Relaxed surfaces of N3Mo6Os7Ir2 (Pmm2)

Miller indices refer to the conventional cell with roughly a = 34.4 Å, b = 2.8 Å, c = 4.8 Å. A slab's termination, or an adsorbate's site, needn't be the most stable one. Unless it was free, the lattice is the bulk crystal's, which may come from another functional.

A (100) slab (4 Ir, 12 Mo, 6 N and 14 Os atoms), relaxed in r2SCAN with the first 18 atoms held:
36
Lattice="2.7932 0 0 0 4.8439 0 0 0 46.7807" pbc="T T F"
Os 0 1.624 6.127
Ir 1.397 4.03 6.098
Mo 1.397 0.81 8.165
Mo 0 3.228 8.165
N 0 1.617 9.578
N 1.397 4.034 9.591
Mo 1.397 0.807 11.012
Mo 0 3.23 11.009
Os 0 1.615 13.156
Os 1.397 4.037 13.157
Os 1.397 0.806 15.345
Os 0 3.23 15.344
Os 0 1.615 17.457
Os 1.397 4.036 17.457
Os 1.397 0.806 19.57
Os 0 3.23 19.571
Os 0 1.615 21.758
Os 1.397 4.037 21.758
Mo 1.397 0.806 23.904
Mo 0 3.229 23.907
N 0 1.615 25.337
N 1.397 4.033 25.323
Mo 1.397 0.808 26.743
Mo 0 3.226 26.742
Os 0 1.613 28.85
Ir 1.397 4.034 28.874
Ir 1.397 0.801 31.136
Os 0 3.223 31.161
Mo 0 1.609 33.269
Mo 1.397 4.028 33.267
N 1.397 0.807 34.679
N 0 3.218 34.678
Mo 0 1.608 36.111
Mo 1.397 4.028 36.113
Os 0 3.215 38.147
Ir 1.397 0.805 38.178

A (100) slab with N added as an adsorbate (16 Ir, 48 Mo, 25 N and 56 Os atoms), relaxed in r2SCAN with the first 72 atoms held:
145
Lattice="5.5865 4.8439 0 -5.5865 4.8439 0 0 0 46.7807" pbc="T T F"
Os -2.793 3.221 6.127
Os 0 3.221 6.127
Os 2.793 3.221 6.127
Ir -4.19 5.656 6.096
Ir -1.397 5.656 6.096
Ir 1.397 5.656 6.096
Ir 4.19 5.656 6.096
Os 0 8.065 6.127
Mo 0 1.614 8.164
Mo -4.19 4.035 8.161
Mo -1.397 4.035 8.161
Mo 1.397 4.035 8.161
Mo 4.19 4.035 8.161
Mo -2.793 6.458 8.164
Mo 0 6.458 8.164
Mo 2.793 6.458 8.164
N -2.793 3.226 9.591
N 0 3.226 9.591
N 2.793 3.226 9.591
N -4.19 5.658 9.591
N -1.397 5.658 9.591
N 1.397 5.658 9.591
N 4.19 5.658 9.591
N 0 8.069 9.591
Mo 0 1.614 11.009
Mo -4.19 4.033 11.011
Mo -1.397 4.033 11.011
Mo 1.397 4.033 11.011
Mo 4.19 4.033 11.011
Mo -2.793 6.458 11.009
Mo 0 6.458 11.009
Mo 2.793 6.458 11.009
Os -2.793 3.229 13.114
Os 0 3.229 13.114
Os 2.793 3.229 13.114
Ir -4.19 5.651 13.141
Ir -1.397 5.651 13.141
Ir 1.397 5.651 13.141
Ir 4.19 5.651 13.141
Os 0 8.072 13.114
Os 0 1.616 15.43
Ir -4.19 4.036 15.406
Ir -1.397 4.036 15.406
Ir 1.397 4.036 15.406
Ir 4.19 4.036 15.406
Os -2.793 6.46 15.43
Os 0 6.46 15.43
Os 2.793 6.46 15.43
Mo -2.793 3.229 17.54
Mo 0 3.229 17.54
Mo 2.793 3.229 17.54
Mo -4.19 5.654 17.538
Mo -1.397 5.654 17.538
Mo 1.397 5.654 17.538
Mo 4.19 5.654 17.538
Mo 0 8.073 17.54
N 0 1.617 18.944
N -2.793 6.461 18.944
N 0 6.461 18.944
N 2.793 6.461 18.944
N -4.19 4.034 18.957
N -1.397 4.034 18.957
N 1.397 4.034 18.957
N 4.19 4.034 18.957
Mo -2.793 3.23 20.375
Mo 0 3.23 20.375
Mo 2.793 3.23 20.375
Mo -4.19 5.651 20.378
Mo -1.397 5.651 20.378
Mo 1.397 5.651 20.378
Mo 4.19 5.651 20.378
Mo 0 8.074 20.375
Os 0 1.615 22.525
Os -4.19 4.038 22.525
Os -1.397 4.038 22.526
Os 1.397 4.038 22.527
Os 4.19 4.038 22.526
Os -2.793 6.459 22.525
Os 0 6.459 22.524
Os 2.793 6.459 22.524
Os -2.793 3.229 24.711
Os 0 3.229 24.712
Os 2.793 3.229 24.712
Os -4.19 5.65 24.713
Os -1.397 5.65 24.713
Os 1.397 5.651 24.713
Os 4.19 5.65 24.713
Os 0 8.073 24.711
Os 0.001 1.615 26.826
Os -4.19 4.038 26.826
Os -1.397 4.038 26.827
Os 1.397 4.037 26.827
Os 4.19 4.038 26.827
Os -2.794 6.459 26.826
Os 0 6.459 26.827
Os 2.793 6.459 26.827
Os -2.793 3.229 28.94
Os 0 3.228 28.939
Os 2.793 3.228 28.939
Os -4.19 5.648 28.941
Os -1.397 5.648 28.939
Os 1.397 5.648 28.938
Os 4.19 5.648 28.939
Os 0 8.073 28.94
Os 0.002 1.612 31.122
Os -4.19 4.038 31.124
Os -1.396 4.036 31.127
Os 1.397 4.037 31.125
Os 4.189 4.036 31.127
Os -2.795 6.456 31.122
Os -0.003 6.459 31.124
Os 2.796 6.459 31.124
Mo -2.792 3.23 33.279
Mo 0 3.224 33.28
Mo 2.793 3.224 33.28
Mo -4.19 5.647 33.277
Mo -1.399 5.648 33.279
Mo 1.397 5.65 33.267
Mo 4.192 5.648 33.279
Mo -0.001 8.074 33.279
N 0.006 1.611 34.713
N -4.19 4.033 34.702
N -1.39 4.027 34.677
N 1.397 4.04 34.674
N 4.184 4.027 34.677
N -2.799 6.455 34.713
N -0.005 6.461 34.695
N 2.799 6.461 34.695
Mo -2.782 3.224 36.116
Mo 0.013 3.228 36.124
Mo 2.78 3.228 36.124
Mo -4.19 5.642 36.127
Mo -1.395 5.643 36.117
Mo 4.188 5.643 36.117
Mo 1.397 5.666 36.103
Mo -0.011 8.068 36.116
Os -0.087 1.656 38.222
Ir -1.324 3.989 38.189
Ir 4.117 3.989 38.189
Ir 1.397 4.133 38.187
Os -2.706 6.5 38.222
Os -0.037 6.471 38.154
Os 2.83 6.471 38.154
Ir -4.19 3.929 38.25
N -4.19 5.683 39.157

A (100) slab with N added as an adsorbate (16 Ir, 48 Mo, 25 N and 56 Os atoms), relaxed in r2SCAN with the first 72 atoms held:
145
Lattice="5.5865 4.8439 0 -5.5865 4.8439 0 0 0 46.7807" pbc="T T F"
Os 0 1.624 6.127
Ir -4.19 4.03 6.098
Ir -1.397 4.03 6.098
Ir 1.397 4.03 6.098
Ir 4.19 4.03 6.098
Os -2.793 6.468 6.127
Os 0 6.468 6.127
Os 2.793 6.468 6.127
Mo -2.793 3.228 8.165
Mo 0 3.228 8.165
Mo 2.793 3.228 8.165
Mo -4.19 5.654 8.165
Mo -1.397 5.654 8.165
Mo 1.397 5.654 8.165
Mo 4.19 5.654 8.165
Mo 0 8.072 8.165
N 0 1.617 9.578
N -4.19 4.034 9.591
N -1.397 4.034 9.591
N 1.397 4.034 9.591
N 4.19 4.034 9.591
N -2.793 6.461 9.578
N 0 6.461 9.578
N 2.793 6.461 9.578
Mo -2.793 3.23 11.009
Mo 0 3.23 11.009
Mo 2.793 3.23 11.009
Mo -4.19 5.651 11.012
Mo -1.397 5.651 11.012
Mo 1.397 5.651 11.012
Mo 4.19 5.651 11.012
Mo 0 8.074 11.009
Os 0 1.615 13.156
Os -4.19 4.037 13.157
Os -1.397 4.037 13.157
Os 1.397 4.037 13.157
Os 4.19 4.037 13.157
Os -2.793 6.459 13.156
Os 0 6.459 13.156
Os 2.793 6.459 13.156
Os -2.793 3.23 15.344
Os 0 3.23 15.344
Os 2.793 3.23 15.344
Os -4.19 5.65 15.345
Os -1.397 5.65 15.345
Os 1.397 5.65 15.345
Os 4.19 5.65 15.345
Os 0 8.073 15.344
Os 0 1.615 17.457
Os -4.19 4.036 17.457
Os -1.397 4.036 17.457
Os 1.397 4.036 17.457
Os 4.19 4.036 17.457
Os -2.793 6.459 17.457
Os 0 6.459 17.457
Os 2.793 6.459 17.457
Os -2.793 3.23 19.571
Os 0 3.23 19.571
Os 2.793 3.23 19.571
Os -4.19 5.65 19.57
Os -1.397 5.65 19.57
Os 1.397 5.65 19.57
Os 4.19 5.65 19.57
Os 0 8.073 19.571
Os 0 1.615 21.758
Os -4.19 4.037 21.758
Os -1.397 4.037 21.758
Os 1.397 4.037 21.758
Os 4.19 4.037 21.758
Os -2.793 6.459 21.758
Os 0 6.459 21.758
Os 2.793 6.459 21.758
Mo -2.793 3.232 23.909
Mo 0 3.232 23.909
Mo 2.793 3.232 23.909
Mo -4.19 5.653 23.905
Mo -1.397 5.653 23.906
Mo 1.397 5.653 23.906
Mo 4.19 5.653 23.906
Mo 0 8.076 23.909
N 0 1.621 25.339
N -4.19 4.038 25.326
N -1.397 4.038 25.325
N 1.397 4.038 25.326
N 4.19 4.038 25.325
N -2.793 6.464 25.339
N 0 6.464 25.339
N 2.793 6.464 25.339
Mo -2.793 3.233 26.745
Mo 0 3.232 26.744
Mo 2.793 3.232 26.744
Mo -4.19 5.657 26.747
Mo -1.397 5.657 26.746
Mo 1.397 5.658 26.746
Mo 4.19 5.657 26.746
Mo 0 8.076 26.745
Os 0 1.624 28.854
Ir -4.19 4.044 28.876
Ir -1.396 4.044 28.878
Ir 1.397 4.044 28.877
Ir 4.19 4.044 28.878
Os -2.793 6.468 28.854
Os 0 6.468 28.854
Os 2.793 6.468 28.854
Ir -4.19 5.654 31.14
Ir -1.396 5.654 31.141
Ir 1.397 5.655 31.139
Ir 4.19 5.654 31.141
Os -2.796 3.235 31.166
Os -0.002 3.231 31.166
Os 2.795 3.231 31.166
Os 0.002 8.079 31.166
Mo -0.001 1.618 33.275
Mo -4.19 4.042 33.273
Mo -1.399 4.041 33.274
Mo 1.397 4.039 33.262
Mo 4.192 4.041 33.274
Mo -2.793 6.462 33.275
Mo 0 6.468 33.276
Mo 2.793 6.468 33.276
N -2.799 3.235 34.699
N -0.006 3.229 34.68
N 2.799 3.229 34.68
N -4.19 5.663 34.703
N -1.39 5.668 34.675
N 1.397 5.655 34.674
N 4.183 5.668 34.675
N 0.006 8.079 34.699
Mo -0.013 1.623 36.113
Mo 1.397 4.024 36.101
Mo -4.19 4.051 36.126
Mo -1.395 4.051 36.116
Mo 4.188 4.051 36.116
Mo -2.781 6.467 36.113
Mo 0.012 6.462 36.121
Mo 2.782 6.462 36.121
Os -2.703 3.193 38.22
Os -0.039 3.222 38.153
Os 2.833 3.222 38.153
Ir 1.397 5.555 38.187
Ir -1.324 5.703 38.189
Ir 4.118 5.703 38.189
Ir -4.19 5.77 38.248
Os -0.09 8.037 38.22
N -4.19 4.011 39.146

A (100) slab with O added as an adsorbate (16 Ir, 48 Mo, 24 N, 1 O and 56 Os atoms), relaxed in r2SCAN with the first 72 atoms held:
145
Lattice="5.5865 4.8439 0 -5.5865 4.8439 0 0 0 46.7807" pbc="T T F"
Os -2.793 3.221 6.127
Os 0 3.221 6.127
Os 2.793 3.221 6.127
Ir -4.19 5.656 6.096
Ir -1.397 5.656 6.096
Ir 1.397 5.656 6.096
Ir 4.19 5.656 6.096
Os 0 8.065 6.127
Mo 0 1.614 8.164
Mo -4.19 4.035 8.161
Mo -1.397 4.035 8.161
Mo 1.397 4.035 8.161
Mo 4.19 4.035 8.161
Mo -2.793 6.458 8.164
Mo 0 6.458 8.164
Mo 2.793 6.458 8.164
N -2.793 3.226 9.591
N 0 3.226 9.591
N 2.793 3.226 9.591
N -4.19 5.658 9.591
N -1.397 5.658 9.591
N 1.397 5.658 9.591
N 4.19 5.658 9.591
N 0 8.069 9.591
Mo 0 1.614 11.009
Mo -4.19 4.033 11.011
Mo -1.397 4.033 11.011
Mo 1.397 4.033 11.011
Mo 4.19 4.033 11.011
Mo -2.793 6.458 11.009
Mo 0 6.458 11.009
Mo 2.793 6.458 11.009
Os -2.793 3.229 13.114
Os 0 3.229 13.114
Os 2.793 3.229 13.114
Ir -4.19 5.651 13.141
Ir -1.397 5.651 13.141
Ir 1.397 5.651 13.141
Ir 4.19 5.651 13.141
Os 0 8.072 13.114
Os 0 1.616 15.43
Ir -4.19 4.036 15.406
Ir -1.397 4.036 15.406
Ir 1.397 4.036 15.406
Ir 4.19 4.036 15.406
Os -2.793 6.46 15.43
Os 0 6.46 15.43
Os 2.793 6.46 15.43
Mo -2.793 3.229 17.54
Mo 0 3.229 17.54
Mo 2.793 3.229 17.54
Mo -4.19 5.654 17.538
Mo -1.397 5.654 17.538
Mo 1.397 5.654 17.538
Mo 4.19 5.654 17.538
Mo 0 8.073 17.54
N 0 1.617 18.944
N -2.793 6.461 18.944
N 0 6.461 18.944
N 2.793 6.461 18.944
N -4.19 4.034 18.957
N -1.397 4.034 18.957
N 1.397 4.034 18.957
N 4.19 4.034 18.957
Mo -2.793 3.23 20.375
Mo 0 3.23 20.375
Mo 2.793 3.23 20.375
Mo -4.19 5.651 20.378
Mo -1.397 5.651 20.378
Mo 1.397 5.651 20.378
Mo 4.19 5.651 20.378
Mo 0 8.074 20.375
Os 0 1.616 22.525
Os -4.19 4.039 22.525
Os -1.397 4.039 22.525
Os 1.397 4.038 22.526
Os 4.19 4.039 22.525
Os -2.793 6.459 22.525
Os 0 6.459 22.524
Os 2.793 6.459 22.524
Os -2.793 3.23 24.711
Os 0 3.23 24.711
Os 2.793 3.23 24.711
Os -4.19 5.652 24.712
Os -1.397 5.652 24.713
Os 1.397 5.652 24.712
Os 4.19 5.652 24.713
Os 0 8.074 24.711
Os 0.001 1.616 26.826
Os -4.19 4.04 26.826
Os -1.397 4.04 26.826
Os 1.397 4.04 26.826
Os 4.19 4.04 26.826
Os -2.794 6.46 26.826
Os 0 6.461 26.826
Os 2.793 6.461 26.826
Os -2.793 3.231 28.94
Os 0 3.231 28.939
Os 2.793 3.231 28.939
Os -4.19 5.65 28.939
Os -1.397 5.65 28.939
Os 1.397 5.65 28.938
Os 4.19 5.65 28.939
Os 0 8.075 28.94
Os 0.001 1.615 31.123
Os -4.19 4.042 31.124
Os -1.396 4.04 31.126
Os 1.397 4.04 31.125
Os 4.189 4.04 31.126
Os -2.795 6.459 31.123
Os -0.003 6.461 31.124
Os 2.796 6.461 31.124
Mo -2.792 3.233 33.279
Mo 0.001 3.228 33.281
Mo 2.792 3.228 33.281
Mo -4.19 5.651 33.274
Mo -1.399 5.651 33.278
Mo 1.397 5.652 33.267
Mo 4.192 5.651 33.278
Mo -0.001 8.077 33.279
N 0.007 1.615 34.712
N -4.19 4.039 34.702
N -1.392 4.032 34.678
N 1.397 4.042 34.677
N 4.185 4.032 34.678
N -2.8 6.459 34.712
N -0.004 6.463 34.695
N 2.798 6.463 34.695
Mo -2.79 3.229 36.114
Mo 0.008 3.231 36.124
Mo 2.786 3.231 36.124
Mo -1.398 5.649 36.117
Mo 4.191 5.649 36.117
Mo -4.19 5.65 36.126
Mo 1.397 5.666 36.104
Mo -0.004 8.073 36.114
Os -0.098 1.668 38.219
Ir -4.19 3.91 38.245
Ir -1.341 3.992 38.188
Ir 4.134 3.992 38.188
Ir 1.397 4.127 38.188
Os -2.695 6.512 38.219
Os -0.049 6.481 38.154
Os 2.842 6.481 38.154
O -4.19 5.695 39.281

A (100) slab with O added as an adsorbate (16 Ir, 48 Mo, 24 N, 1 O and 56 Os atoms), relaxed in r2SCAN with the first 72 atoms held:
145
Lattice="5.5865 4.8439 0 -5.5865 4.8439 0 0 0 46.7807" pbc="T T F"
Os 0 1.624 6.127
Ir -4.19 4.03 6.098
Ir -1.397 4.03 6.098
Ir 1.397 4.03 6.098
Ir 4.19 4.03 6.098
Os -2.793 6.468 6.127
Os 0 6.468 6.127
Os 2.793 6.468 6.127
Mo -2.793 3.228 8.165
Mo 0 3.228 8.165
Mo 2.793 3.228 8.165
Mo -4.19 5.654 8.165
Mo -1.397 5.654 8.165
Mo 1.397 5.654 8.165
Mo 4.19 5.654 8.165
Mo 0 8.072 8.165
N 0 1.617 9.578
N -4.19 4.034 9.591
N -1.397 4.034 9.591
N 1.397 4.034 9.591
N 4.19 4.034 9.591
N -2.793 6.461 9.578
N 0 6.461 9.578
N 2.793 6.461 9.578
Mo -2.793 3.23 11.009
Mo 0 3.23 11.009
Mo 2.793 3.23 11.009
Mo -4.19 5.651 11.012
Mo -1.397 5.651 11.012
Mo 1.397 5.651 11.012
Mo 4.19 5.651 11.012
Mo 0 8.074 11.009
Os 0 1.615 13.156
Os -4.19 4.037 13.157
Os -1.397 4.037 13.157
Os 1.397 4.037 13.157
Os 4.19 4.037 13.157
Os -2.793 6.459 13.156
Os 0 6.459 13.156
Os 2.793 6.459 13.156
Os -2.793 3.23 15.344
Os 0 3.23 15.344
Os 2.793 3.23 15.344
Os -4.19 5.65 15.345
Os -1.397 5.65 15.345
Os 1.397 5.65 15.345
Os 4.19 5.65 15.345
Os 0 8.073 15.344
Os 0 1.615 17.457
Os -4.19 4.036 17.457
Os -1.397 4.036 17.457
Os 1.397 4.036 17.457
Os 4.19 4.036 17.457
Os -2.793 6.459 17.457
Os 0 6.459 17.457
Os 2.793 6.459 17.457
Os -2.793 3.23 19.571
Os 0 3.23 19.571
Os 2.793 3.23 19.571
Os -4.19 5.65 19.57
Os -1.397 5.65 19.57
Os 1.397 5.65 19.57
Os 4.19 5.65 19.57
Os 0 8.073 19.571
Os 0 1.615 21.758
Os -4.19 4.037 21.758
Os -1.397 4.037 21.758
Os 1.397 4.037 21.758
Os 4.19 4.037 21.758
Os -2.793 6.459 21.758
Os 0 6.459 21.758
Os 2.793 6.459 21.758
Mo -2.793 3.23 23.909
Mo 0 3.23 23.909
Mo 2.793 3.23 23.909
Mo -4.19 5.651 23.905
Mo -1.397 5.651 23.905
Mo 1.397 5.651 23.905
Mo 4.19 5.651 23.905
Mo 0 8.074 23.909
N 0 1.618 25.339
N -4.19 4.036 25.325
N -1.396 4.036 25.326
N 1.397 4.036 25.325
N 4.19 4.036 25.326
N -2.793 6.462 25.339
N 0 6.462 25.339
N 2.793 6.462 25.339
Mo -2.793 3.23 26.745
Mo 0 3.229 26.745
Mo 2.793 3.229 26.745
Mo -4.19 5.654 26.747
Mo -1.397 5.654 26.747
Mo 1.397 5.654 26.746
Mo 4.19 5.654 26.747
Mo 0 8.074 26.745
Os 0 1.62 28.855
Ir -4.19 4.039 28.875
Ir -1.397 4.039 28.878
Ir 1.397 4.04 28.877
Ir 4.19 4.039 28.878
Os -2.794 6.464 28.855
Os 0.001 6.464 28.854
Os 2.792 6.464 28.854
Ir -4.19 5.646 31.14
Ir -1.396 5.647 31.14
Ir 1.397 5.648 31.139
Ir 4.19 5.647 31.14
Os -2.796 3.228 31.166
Os -0.002 3.225 31.165
Os 2.795 3.225 31.165
Os 0.002 8.072 31.166
Mo 0 1.612 33.275
Mo -4.19 4.034 33.272
Mo -1.398 4.034 33.274
Mo 1.397 4.032 33.264
Mo 4.191 4.034 33.274
Mo -2.793 6.455 33.275
Mo 0.001 6.459 33.277
Mo 2.792 6.459 33.277
N -2.8 3.226 34.696
N -0.005 3.223 34.681
N 2.798 3.223 34.681
N 1.397 5.649 34.675
N -4.19 5.652 34.7
N -1.392 5.659 34.675
N 4.185 5.659 34.675
N 0.006 8.07 34.696
Mo -0.004 1.614 36.112
Mo -4.19 4.039 36.126
Mo -1.398 4.039 36.117
Mo 1.397 4.021 36.104
Mo 4.191 4.039 36.117
Mo -2.789 6.458 36.112
Mo 0.006 6.455 36.121
Mo 2.787 6.455 36.121
Os -2.696 3.177 38.214
Os -0.049 3.208 38.152
Os 2.842 3.208 38.152
Ir 1.397 5.557 38.186
Ir -1.341 5.695 38.186
Ir 4.134 5.695 38.186
Ir -4.19 5.783 38.242
Os -0.098 8.021 38.214
O -4.19 4 39.275
